Relaxed crystal structures

InGaSe3 (Cm), relaxed in r2SCAN+rVV10:
{"group": "Im", "cell": {"a": 11.909, "b": 3.945, "c": 5.695, "beta": 90.21}, "sites": [["In", "2a", 0.333, 0, 0], ["Ga", "2a", 0.6521, 0, 0.0037], ["Se", "2a", 0.5028, 0, 0.2672], ["Se", "2a", 0.1449, 0, 0.2395], ["Se", "2a", 0.8347, 0, 0.1963]]}

RhIrSe3 (R32), relaxed in r2SCAN+rVV10:
{"group": "R32", "cell": {"a": 6.293, "c": 16.49}, "sites": [["Rh", "6c", 0, 0, 0.1003], ["Ir", "6c", 0, 0, 0.3986], ["Se", "9d", 0.2991, 0, 0], ["Se", "9e", 0.7015, 0, 0.5]]}

AlIrSe3 (R-3), relaxed in r2SCAN+rVV10:
{"group": "R-3", "cell": {"a": 6.384, "c": 16.821}, "sites": [["Al", "6c", 0, 0, 0.3582], ["Ir", "6c", 0, 0, 0.1541], ["Se", "18f", 0.3054, 0.0128, 0.2496]]}
